Relaxed crystal structures

SrCu2O2 (I41/amd), relaxed in B3LYP:
{"group": "I4_1/amd", "origin": 2, "cell": {"a": 5.618, "c": 9.802}, "sites": [["Sr", "4a", 0, 0.75, 0.125], ["Cu", "8d", 0, 0, 0.5], ["O", "8e", 0, 0.25, 0.1269]]}

Sr15Cu32MgO32 (P-4m2), relaxed in B3LYP:
{"group": "P-4m2", "cell": {"a": 11.221, "c": 9.709}, "sites": [["Mg", "1a", 0, 0, 0], ["Sr", "1b", 0.5, 0.5, 0], ["Sr", "2g", 0, 0.5, 0.0053], ["Sr", "4j", 0.2396, 0, 0.245], ["Sr", "4k", 0.2474, 0.5, 0.2515], ["Sr", "4i", 0.2491, 0.2491, 0.5], ["O", "2e", 0, 0, 0.2384], ["O", "2f", 0.5, 0.5, 0.2503], ["O", "2g", 0, 0.5, 0.2562], ["O", "2g", 0, 0.5, 0.7558], ["O", "4j", 0.2012, 0, 0.9976], ["O", "4j", 0.2445, 0, 0.5017], ["O", "4k", 0.2415, 0.5, 0.9976], ["O", "4k", 0.248, 0.5, 0.5049], ["O", "8l", 0.2474, 0.2577, 0.2462], ["Cu", "8l", 0.1228, 0.2379, 0.1224], ["Cu", "8l", 0.3735, 0.2486, 0.1242], ["Cu", "4j", 0.1245, 0, 0.6338], ["Cu", "4j", 0.3733, 0, 0.6213], ["Cu", "4k", 0.124, 0.5, 0.6306], ["Cu", "4k", 0.3743, 0.5, 0.6268]]}

Sr15CaCu32O32 (P-4m2), relaxed in B3LYP:
{"group": "P-4m2", "cell": {"a": 11.214, "c": 9.78}, "sites": [["Ca", "1a", 0, 0, 0], ["Sr", "1b", 0.5, 0.5, 0], ["Sr", "2g", 0, 0.5, 0.0021], ["Sr", "4j", 0.2476, 0, 0.2488], ["Sr", "4k", 0.2493, 0.5, 0.2508], ["Sr", "4i", 0.2492, 0.2492, 0.5], ["O", "2e", 0, 0, 0.2421], ["O", "2f", 0.5, 0.5, 0.2514], ["O", "2g", 0, 0.5, 0.2535], ["O", "2g", 0, 0.5, 0.7508], ["O", "4j", 0.2366, 0, 0.9987], ["O", "4j", 0.2465, 0, 0.5035], ["O", "4k", 0.2473, 0.5, 0.9985], ["O", "4k", 0.2491, 0.5, 0.5028], ["O", "8l", 0.2498, 0.2519, 0.248], ["Cu", "8l", 0.1248, 0.2461, 0.1244], ["Cu", "8l", 0.3748, 0.2495, 0.1246], ["Cu", "4j", 0.1244, 0, 0.6319], ["Cu", "4j", 0.3738, 0, 0.6243], ["Cu", "4k", 0.1246, 0.5, 0.6268], ["Cu", "4k", 0.3747, 0.5, 0.6254]]}

Sr15Cu32ScO31N (Pmm2), relaxed in B3LYP:
{"group": "Pmm2", "cell": {"a": 11.25, "b": 11.224, "c": 9.712}, "sites": [["Sc", "1a", 0, 0, 0.0194], ["N", "1a", 0, 0, 0.2315], ["Sr", "1d", 0.5, 0.5, 0], ["Sr", "1b", 0, 0.5, 0.0054], ["Sr", "1c", 0.5, 0, 0.9964], ["Sr", "2e", 0.2425, 0, 0.249], ["Sr", "2g", 0, 0.2403, 0.7524], ["Sr", "2f", 0.2477, 0.5, 0.2517], ["Sr", "2h", 0.5, 0.2476, 0.7481], ["Sr", "4i", 0.2476, 0.2492, 0.4996], ["O", "1a", 0, 0, 0.7598], ["O", "1d", 0.5, 0.5, 0.25], ["O", "1d", 0.5, 0.5, 0.7496], ["O", "1b", 0, 0.5, 0.256], ["O", "1c", 0.5, 0, 0.7468], ["O", "1b", 0, 0.5, 0.7557], ["O", "1c", 0.5, 0, 0.2457], ["O", "2e", 0.1991, 0, 0.998], ["O", "2g", 0, 0.2006, 0.002], ["O", "2e", 0.2468, 0, 0.5039], ["O", "2g", 0, 0.2441, 0.4974], ["O", "2f", 0.2414, 0.5, 0.9973], ["O", "2h", 0.5, 0.2401, 0.002], ["O", "2f", 0.2478, 0.5, 0.5056], ["O", "2h", 0.5, 0.2484, 0.4955], ["O", "4i", 0.2486, 0.2603, 0.2457], ["O", "4i", 0.2573, 0.2473, 0.7539], ["Cu", "4i", 0.1228, 0.2386, 0.1241], ["Cu", "4i", 0.2372, 0.1227, 0.8771], ["Cu", "4i", 0.3738, 0.249, 0.1237], ["Cu", "4i", 0.2484, 0.3734, 0.8758], ["Cu", "2e", 0.1248, 0, 0.633], ["Cu", "2g", 0, 0.1224, 0.3621], ["Cu", "2e", 0.374, 0, 0.6242], ["Cu", "2g", 0, 0.3725, 0.3776], ["Cu", "2f", 0.1241, 0.5, 0.6309], ["Cu", "2h", 0.5, 0.1245, 0.3704], ["Cu", "2f", 0.3743, 0.5, 0.6268], ["Cu", "2h", 0.5, 0.3746, 0.3735]]}

Sr15Cu32MgO32 (C2), relaxed in B3LYP:
{"group": "C2", "cell": {"a": 18.254, "b": 9.549, "c": 16.097, "beta": 117.92}, "sites": [["Mg", "2a", 0, 0.005, 0], ["Sr", "2b", 0, 0.0014, 0.5], ["Sr", "4c", 0.2654, 1.001, 0.8727], ["Sr", "4c", 0.7405, 0.0042, 0.6272], ["Sr", "4c", 0.5, -0.005, 0.7546], ["Sr", "4c", 0.1244, 0.2393, 0.9414], ["Sr", "4c", 0.3825, 0.2586, 0.8089], ["Sr", "4c", 0.6184, 0.2531, 0.698], ["Sr", "4c", 0.8742, 0.2466, 0.5613], ["O", "2a", 0, 0.2251, 0], ["O", "2b", 0, 0.2552, 0.5], ["O", "4c", 0.2388, 0.2505, 0.8877], ["O", "4c", 0.5041, 0.2573, 0.7552], ["O", "4c", 0.7636, 0.2537, 0.6172], ["O", "2a", 0, 0.7703, 0], ["O", "2b", 0, 0.7456, 0.5], ["O", "4c", 0.2462, 0.7451, 0.8764], ["O", "4c", 0.5046, 0.7408, 0.7574], ["O", "4c", 0.7525, 0.7471, 0.6265], ["O", "4c", 0.0923, 0.9949, 0.9615], ["O", "4c", 0.3795, 0.9931, 0.8182], ["O", "4c", 0.6282, 0.9981, 0.6905], ["O", "4c", 0.888, 0.9957, 0.5555], ["O", "4c", 0.8599, 0.0068, 0.7939], ["O", "4c", 0.6192, 0.0046, 0.4305], ["O", "4c", 0.379, 0.0068, 0.0569], ["O", "4c", 0.1346, 0.0051, 0.6987], ["Cu", "4c", 0.9342, 0.1222, 0.7785], ["Cu", "4c", 0.192, 0.1277, 0.6613], ["Cu", "4c", 0.4394, 0.1255, 0.5333], ["Cu", "4c", 0.6849, 0.1249, 0.404], ["Cu", "4c", 0.9317, 0.1215, 0.273], ["Cu", "4c", 0.1934, 0.1269, 0.1611], ["Cu", "4c", 0.438, 0.1418, 0.0287], ["Cu", "4c", 0.6858, 0.1226, 0.9109], ["Cu", "4c", 0.0551, 0.8818, 0.8558], ["Cu", "4c", 0.318, 0.8733, 0.7178], ["Cu", "4c", 0.5628, 0.8765, 0.5955], ["Cu", "4c", 0.8125, 0.8744, 0.4691], ["Cu", "4c", 0.0577, 0.8784, 0.3435], ["Cu", "4c", 0.3146, 0.8728, 0.2119], ["Cu", "4c", 0.5611, 0.8547, 0.0934], ["Cu", "4c", 0.8209, 0.8743, 0.9649]]}

Sr15CaCu32O32 (C2), relaxed in B3LYP:
{"group": "C2", "cell": {"a": 17.787, "b": 9.764, "c": 15.885, "beta": 116.79}, "sites": [["Ca", "2a", 0, 0.0017, 0], ["Sr", "2b", 0, 0.0004, 0.5], ["Sr", "4c", 0.2547, 0.9994, 0.8743], ["Sr", "4c", 0.7497, 0.001, 0.6255], ["Sr", "4c", 0.501, -0.0003, 0.7513], ["Sr", "4c", 0.1251, 0.2469, 0.9386], ["Sr", "4c", 0.3777, 0.2531, 0.8136], ["Sr", "4c", 0.625, 0.2504, 0.6896], ["Sr", "4c", 0.8756, 0.2501, 0.5638], ["O", "2a", 0, 0.2428, 0], ["O", "2b", 0, 0.2521, 0.5], ["O", "4c", 0.2458, 0.2505, 0.8784], ["O", "4c", 0.5027, 0.2525, 0.7499], ["O", "4c", 0.7524, 0.2527, 0.6249], ["O", "2a", 0, 0.7572, 0], ["O", "2b", 0, 0.7486, 0.5], ["O", "4c", 0.2484, 0.7474, 0.8744], ["O", "4c", 0.4992, 0.7479, 0.7485], ["O", "4c", 0.7528, 0.7492, 0.6285], ["O", "4c", 0.1121, 0.9981, 0.945], ["O", "4c", 0.376, 0.9974, 0.8158], ["O", "4c", 0.6265, 0.9979, 0.688], ["O", "4c", 0.8758, 0.9984, 0.562], ["O", "4c", 0.8778, 0.0025, 0.8172], ["O", "4c", 0.6252, 0.0026, 0.4379], ["O", "4c", 0.3763, 0.0033, 0.0603], ["O", "4c", 0.1272, 0.0026, 0.6898], ["Cu", "4c", 0.9383, 0.1252, 0.7828], ["Cu", "4c", 0.1892, 0.1264, 0.6582], ["Cu", "4c", 0.4375, 0.1256, 0.5311], ["Cu", "4c", 0.6865, 0.1257, 0.4051], ["Cu", "4c", 0.9366, 0.1245, 0.2802], ["Cu", "4c", 0.1871, 0.1249, 0.1547], ["Cu", "4c", 0.4377, 0.1317, 0.0307], ["Cu", "4c", 0.6869, 0.1241, 0.9075], ["Cu", "4c", 0.06, 0.8766, 0.8464], ["Cu", "4c", 0.314, 0.8754, 0.7198], ["Cu", "4c", 0.5631, 0.875, 0.594], ["Cu", "4c", 0.812, 0.8755, 0.4684], ["Cu", "4c", 0.0613, 0.8756, 0.3438], ["Cu", "4c", 0.313, 0.874, 0.2172], ["Cu", "4c", 0.5619, 0.8686, 0.0932], ["Cu", "4c", 0.8152, 0.875, 0.9678]]}

Sr15LuCu31PdO32 (Pm), relaxed in B3LYP:
{"group": "Pm", "cell": {"a": 12.477, "b": 11.028, "c": 9.283, "beta": 89.85}, "sites": [["Lu", "1a", 0.0311, 0, 1.0033], ["Pd", "1a", 0.1221, 0, 0.6482], ["Sr", "1b", 0.5233, 0.5, 0.0016], ["Sr", "1b", 0.0251, 0.5, -0.0002], ["Sr", "1a", 0.5253, 0, 0.9998], ["Sr", "1a", 0.2804, 0, 0.247], ["Sr", "1a", 0.7738, 0, 0.2469], ["Sr", "2c", -0.0107, 0.2415, 0.7464], ["Sr", "1b", 0.2733, 0.5, 0.2531], ["Sr", "1b", 0.7728, 0.5, 0.246], ["Sr", "2c", 0.4886, 0.2503, 0.7456], ["Sr", "2c", 0.2319, 0.2406, 0.5064], ["Sr", "2c", 0.7429, 0.2517, 0.5019], ["O", "1a", -0.0254, 0, 0.2322], ["O", "1a", 0.9791, 0, 0.7799], ["O", "1b", 0.4683, 0.5, 0.254], ["O", "1b", 0.498, 0.5, 0.7356], ["O", "1b", -0.0317, 0.5, 0.2458], ["O", "1a", 0.5005, 0, 0.7357], ["O", "1b", -0.0016, 0.5, 0.7404], ["O", "1a", 0.4747, 0, 0.2521], ["O", "1a", 0.2025, 0, 0.9995], ["O", "1a", 0.7173, 0, 0.9981], ["O", "2c", 0.0163, 0.2123, 0.0137], ["O", "1a", 0.2571, 0, 0.505], ["O", "1a", 0.7525, 0, 0.5136], ["O", "2c", 0.0343, 0.2489, 0.4902], ["O", "1b", 0.2167, 0.5, 0.999], ["O", "1b", 0.7187, 0.5, 0.9958], ["O", "2c", 0.5137, 0.2508, 0.0126], ["O", "1b", 0.2464, 0.5, 0.5156], ["O", "1b", 0.7501, 0.5, 0.5133], ["O", "2c", 0.5488, 0.2507, 0.4952], ["O", "2c", 0.2642, 0.2504, 0.2388], ["O", "2c", 0.7654, 0.2511, 0.2341], ["O", "2c", 0.2948, 0.2502, 0.7564], ["O", "2c", 0.7948, 0.2501, 0.7544], ["Cu", "2c", 0.1395, 0.239, 0.128], ["Cu", "2c", 0.8894, 0.2389, 0.1203], ["Cu", "2c", 0.248, 0.1226, 0.8705], ["Cu", "2c", 0.7551, 0.1258, 0.8769], ["Cu", "2c", 0.3884, 0.2506, 0.1239], ["Cu", "2c", 0.6386, 0.2504, 0.1254], ["Cu", "2c", 0.2557, 0.3744, 0.8781], ["Cu", "2c", 0.7577, 0.3751, 0.8753], ["Cu", "1a", 0.8655, 0, 0.6455], ["Cu", "2c", 0.0068, 0.123, 0.3644], ["Cu", "1a", 0.3794, 0, 0.6176], ["Cu", "1a", 0.6264, 0, 0.6252], ["Cu", "2c", 0.003, 0.3747, 0.3684], ["Cu", "1b", 0.1235, 0.5, 0.6299], ["Cu", "1b", 0.875, 0.5, 0.6254], ["Cu", "2c", 0.5114, 0.1255, 0.3738], ["Cu", "1b", 0.3727, 0.5, 0.6233], ["Cu", "1b", 0.6243, 0.5, 0.6257], ["Cu", "2c", 0.5081, 0.3752, 0.3746]]}

Sr13LuCu27PdO28 (P1), relaxed in B3LYP:
{"group": "P1", "cell": {"a": 10.112, "b": 9.575, "c": 12.939, "alpha": 90.06, "beta": 95.89, "gamma": 61.79}, "sites": [["Lu", "1a", -0.0044, 0.0028, -0.0015], ["Pd", "1a", 0.0588, 0.5966, 0.1073], ["Sr", "1a", 0.3067, 0.8474, 0.4466], ["Sr", "1a", 0.5867, 0.7032, 0.8537], ["Sr", "1a", 0.8758, 0.5635, 0.2954], ["Sr", "1a", 0.1409, 0.4306, 0.705], ["Sr", "1a", 0.3902, 0.3023, 0.1383], ["Sr", "1a", 0.7004, 0.1536, 0.5556], ["Sr", "1a", 0.1315, 0.168, 0.2164], ["Sr", "1a", 0.4405, 0.0328, 0.6579], ["Sr", "1a", 0.7158, 0.8911, 0.0679], ["Sr", "1a", 0.0012, 0.7548, 0.5014], ["Sr", "1a", 0.2755, 0.6121, 0.9288], ["Sr", "1a", 0.5633, 0.4707, 0.3357], ["Sr", "1a", 0.8696, 0.3095, 0.7864], ["O", "1a", -0.0043, 0.2409, -0.0004], ["O", "1a", 0.2696, 0.1092, 0.4027], ["O", "1a", 0.5639, 0.9715, 0.844], ["O", "1a", 0.8714, 0.8183, 0.3122], ["O", "1a", 0.1347, 0.6875, 0.705], ["O", "1a", 0.4379, 0.5321, 0.1534], ["O", "1a", 0.7366, 0.38, 0.6014], ["O", "1a", 0.9872, 0.7758, 0.9866], ["O", "1a", 0.289, 0.6046, 0.4246], ["O", "1a", 0.5433, 0.4713, 0.8619], ["O", "1a", 0.8452, 0.3194, 0.284], ["O", "1a", 0.1588, 0.1646, 0.7155], ["O", "1a", 0.4497, 0.0186, 0.1386], ["O", "1a", 0.7147, 0.8908, 0.5756], ["O", "1a", 0.1068, 0.9335, 0.1654], ["O", "1a", 0.4308, 0.7814, 0.6383], ["O", "1a", 0.6938, 0.6489, 0.0401], ["O", "1a", 0.0059, 0.4915, 0.5035], ["O", "1a", 0.2877, 0.3501, 0.9394], ["O", "1a", 0.5722, 0.2124, 0.3665], ["O", "1a", 0.8841, 0.0558, 0.8271], ["O", "1a", 0.1416, 0.4166, 0.227], ["O", "1a", 0.43, 0.2933, 0.6381], ["O", "1a", 0.7587, 0.1277, 0.0553], ["O", "1a", -0.0012, 0.0118, 0.5015], ["O", "1a", 0.2365, 0.8895, 0.943], ["O", "1a", 0.5694, 0.7232, 0.3614], ["O", "1a", 0.8639, 0.5721, 0.7856], ["Cu", "1a", 0.3601, 0.4509, 0.5323], ["Cu", "1a", 0.6444, 0.3021, 0.9607], ["Cu", "1a", 0.9242, 0.1648, 0.3928], ["Cu", "1a", 0.2088, 0.0196, 0.8273], ["Cu", "1a", 0.508, 0.8715, 0.2501], ["Cu", "1a", 0.7902, 0.7305, 0.6795], ["Cu", "1a", 0.9282, 0.6705, 0.8877], ["Cu", "1a", 0.2148, 0.5132, 0.3241], ["Cu", "1a", 0.4921, 0.3793, 0.7498], ["Cu", "1a", 0.7902, 0.2268, 0.1722], ["Cu", "1a", 0.0773, 0.0893, 0.6082], ["Cu", "1a", 0.3495, 0.9496, 0.0394], ["Cu", "1a", 0.6435, 0.808, 0.467], ["Cu", "1a", 0.1392, 0.2992, 0.968], ["Cu", "1a", 0.4228, 0.1582, 0.3864], ["Cu", "1a", 0.7201, 0.0178, 0.8291], ["Cu", "1a", 0.9952, 0.8684, 0.241], ["Cu", "1a", 0.2848, 0.734, 0.6772], ["Cu", "1a", 0.5664, 0.5925, 0.0987], ["Cu", "1a", 0.8651, 0.4378, 0.5449], ["Cu", "1a", 0.8521, 0.4462, 0.0281], ["Cu", "1a", 0.1418, 0.2962, 0.4591], ["Cu", "1a", 0.427, 0.1612, 0.8933], ["Cu", "1a", 0.7176, 0.018, 0.3288], ["Cu", "1a", 0.0035, 0.8763, 0.7583], ["Cu", "1a", 0.271, 0.7296, 0.1659], ["Cu", "1a", 0.5808, 0.5798, 0.6156]]}

Sr13YCu27PdO28 (P1), relaxed in B3LYP:
{"group": "P1", "cell": {"a": 10.263, "b": 9.592, "c": 12.77, "alpha": 90.03, "beta": 97.35, "gamma": 62.01}, "sites": [["Y", "1a", -0.0038, -0.0039, 0.0028], ["Cu", "1a", 0.0602, 0.596, 0.1082], ["Sr", "1a", 0.2998, 0.8506, 0.4399], ["Sr", "1a", 0.6003, 0.705, 0.8522], ["Sr", "1a", 0.8605, 0.5697, 0.2956], ["Sr", "1a", 0.1405, 0.4296, 0.7346], ["Sr", "1a", 0.3868, 0.3017, 0.1294], ["Sr", "1a", 0.7072, 0.1487, 0.5593], ["Sr", "1a", 0.1255, 0.1803, 0.2123], ["Sr", "1a", 0.429, 0.0406, 0.6512], ["Sr", "1a", 0.7096, 0.8965, 0.0788], ["Sr", "1a", 0.0059, 0.7488, 0.5055], ["Sr", "1a", 0.3023, 0.6121, 0.9236], ["Sr", "1a", 0.561, 0.4681, 0.3362], ["Sr", "1a", 0.8667, 0.31, 0.792], ["O", "1a", -0.0177, 0.2358, 0.013], ["O", "1a", 0.2724, 0.1149, 0.4098], ["O", "1a", 0.5628, 0.9752, 0.8431], ["O", "1a", 0.8507, 0.8282, 0.2843], ["O", "1a", 0.1475, 0.6819, 0.7117], ["O", "1a", 0.4311, 0.5375, 0.1436], ["O", "1a", 0.7407, 0.3811, 0.6013], ["O", "1a", 0.9871, 0.7626, 1.0058], ["O", "1a", 0.2775, 0.6091, 0.4285], ["O", "1a", 0.5596, 0.4708, 0.8595], ["O", "1a", 0.8337, 0.3265, 0.285], ["O", "1a", 0.1688, 0.1625, 0.71], ["O", "1a", 0.4524, 0.0207, 0.1389], ["O", "1a", 0.7347, 0.8809, 0.5679], ["O", "1a", 0.1184, 0.9307, 0.1812], ["O", "1a", 0.4342, 0.7789, 0.6363], ["O", "1a", 0.7039, 0.645, 0.0529], ["O", "1a", -0.0087, 0.4991, 0.488], ["O", "1a", 0.2964, 0.3641, 0.926], ["O", "1a", 0.5722, 0.211, 0.3673], ["O", "1a", 0.8847, 0.048, 0.8243], ["O", "1a", 0.1316, 0.4365, 0.2159], ["O", "1a", 0.4547, 0.2796, 0.6353], ["O", "1a", 0.7556, 0.1233, 0.0567], ["O", "1a", 0.0028, 0.0057, 0.4988], ["O", "1a", 0.2294, 0.8942, 0.9445], ["O", "1a", 0.5583, 0.7241, 0.3624], ["O", "1a", 0.8609, 0.5762, 0.7881], ["Cu", "1a", 0.3628, 0.446, 0.5333], ["Cu", "1a", 0.6493, 0.2993, 0.9603], ["Cu", "1a", 0.9214, 0.1648, 0.3917], ["Cu", "1a", 0.2079, 0.027, 0.8286], ["Cu", "1a", 0.5011, 0.8738, 0.2506], ["Cu", "1a", 0.7956, 0.7301, 0.6778], ["Cu", "1a", 0.9313, 0.6638, 0.8975], ["Cu", "1a", 0.2068, 0.5219, 0.3219], ["Cu", "1a", 0.5062, 0.3753, 0.7472], ["Cu", "1a", 0.7848, 0.2268, 0.1734], ["Cu", "1a", 0.0806, 0.0874, 0.6055], ["Cu", "1a", 0.3439, 0.9599, 0.0378], ["Cu", "1a", 0.6448, 0.8046, 0.4653], ["Pd", "1a", 0.1382, 0.2992, 0.967], ["Cu", "1a", 0.4225, 0.1618, 0.3881], ["Cu", "1a", 0.7213, 0.013, 0.8278], ["Cu", "1a", 0.9918, 0.8769, 0.2426], ["Cu", "1a", 0.2922, 0.731, 0.6777], ["Cu", "1a", 0.567, 0.5952, 0.1002], ["Cu", "1a", 0.8647, 0.4396, 0.5426], ["Cu", "1a", 0.8471, 0.4407, 0.0356], ["Cu", "1a", 0.1376, 0.304, 0.457], ["Cu", "1a", 0.4324, 0.168, 0.8893], ["Cu", "1a", 0.7102, 0.022, 0.3218], ["Cu", "1a", 0.01, 0.8686, 0.7608], ["Cu", "1a", 0.2771, 0.7329, 0.1686], ["Cu", "1a", 0.5842, 0.5795, 0.6134]]}

Sr13LuCu27PdO28 (P1), relaxed in B3LYP:
{"group": "P1", "cell": {"a": 10.257, "b": 9.574, "c": 12.774, "alpha": 90.02, "beta": 97.27, "gamma": 62.02}, "sites": [["Lu", "1a", -0.0047, -0.0036, 0.0024], ["Cu", "1a", 0.0599, 0.5977, 0.1077], ["Sr", "1a", 0.3001, 0.8504, 0.4414], ["Sr", "1a", 0.6012, 0.7029, 0.8528], ["Sr", "1a", 0.8594, 0.5696, 0.2954], ["Sr", "1a", 0.1416, 0.4289, 0.7337], ["Sr", "1a", 0.3846, 0.3022, 0.1294], ["Sr", "1a", 0.7052, 0.15, 0.5586], ["Sr", "1a", 0.1232, 0.1801, 0.211], ["Sr", "1a", 0.4314, 0.0389, 0.6534], ["Sr", "1a", 0.7092, 0.8965, 0.0779], ["Sr", "1a", 0.0045, 0.7494, 0.5051], ["Sr", "1a", 0.2987, 0.6144, 0.925], ["Sr", "1a", 0.5585, 0.4692, 0.335], ["Sr", "1a", 0.8692, 0.3075, 0.7931], ["O", "1a", -0.0183, 0.2337, 0.0111], ["O", "1a", 0.2694, 0.1153, 0.4063], ["O", "1a", 0.5635, 0.9741, 0.8449], ["O", "1a", 0.8505, 0.828, 0.2852], ["O", "1a", 0.1451, 0.6829, 0.7098], ["O", "1a", 0.4297, 0.5381, 0.1431], ["O", "1a", 0.7416, 0.3798, 0.6032], ["O", "1a", 0.9908, 0.7628, 1.0043], ["O", "1a", 0.2778, 0.6086, 0.4275], ["O", "1a", 0.5563, 0.4719, 0.8608], ["O", "1a", 0.8317, 0.3264, 0.2844], ["O", "1a", 0.17, 0.161, 0.7102], ["O", "1a", 0.453, 0.02, 0.1381], ["O", "1a", 0.7318, 0.8822, 0.5688], ["O", "1a", 0.1141, 0.9321, 0.1767], ["O", "1a", 0.4344, 0.7782, 0.6372], ["O", "1a", 0.7048, 0.6435, 0.0533], ["O", "1a", -0.0092, 0.4987, 0.4882], ["O", "1a", 0.2956, 0.3643, 0.9261], ["O", "1a", 0.5706, 0.2114, 0.3671], ["O", "1a", 0.8863, 0.0464, 0.8277], ["O", "1a", 0.129, 0.4379, 0.2151], ["O", "1a", 0.4525, 0.2809, 0.6358], ["O", "1a", 0.7594, 0.1207, 0.0553], ["O", "1a", 0.0022, 0.0062, 0.4988], ["O", "1a", 0.2245, 0.8972, 0.9457], ["O", "1a", 0.5578, 0.7244, 0.3624], ["O", "1a", 0.8612, 0.5758, 0.7885], ["Cu", "1a", 0.3619, 0.4466, 0.5331], ["Cu", "1a", 0.6492, 0.2985, 0.9602], ["Cu", "1a", 0.9201, 0.165, 0.3913], ["Cu", "1a", 0.2071, 0.0267, 0.8291], ["Cu", "1a", 0.5007, 0.8738, 0.2502], ["Cu", "1a", 0.795, 0.73, 0.6783], ["Cu", "1a", 0.9321, 0.6644, 0.8969], ["Cu", "1a", 0.2055, 0.5223, 0.3213], ["Cu", "1a", 0.5045, 0.3763, 0.748], ["Cu", "1a", 0.7848, 0.2256, 0.1725], ["Cu", "1a", 0.0808, 0.0872, 0.6054], ["Cu", "1a", 0.3421, 0.9605, 0.0379], ["Cu", "1a", 0.6434, 0.8053, 0.4656], ["Pd", "1a", 0.1376, 0.2988, 0.9666], ["Cu", "1a", 0.4205, 0.162, 0.3869], ["Cu", "1a", 0.7222, 0.012, 0.8298], ["Cu", "1a", 0.9901, 0.8773, 0.2412], ["Cu", "1a", 0.2913, 0.731, 0.6777], ["Cu", "1a", 0.5665, 0.5951, 0.1], ["Cu", "1a", 0.8647, 0.4389, 0.5434], ["Cu", "1a", 0.8467, 0.4386, 0.035], ["Cu", "1a", 0.1363, 0.3034, 0.4559], ["Cu", "1a", 0.4323, 0.1677, 0.8902], ["Cu", "1a", 0.7092, 0.0223, 0.3218], ["Cu", "1a", 0.0094, 0.8687, 0.7612], ["Cu", "1a", 0.2749, 0.7341, 0.1672], ["Cu", "1a", 0.5846, 0.5784, 0.6146]]}
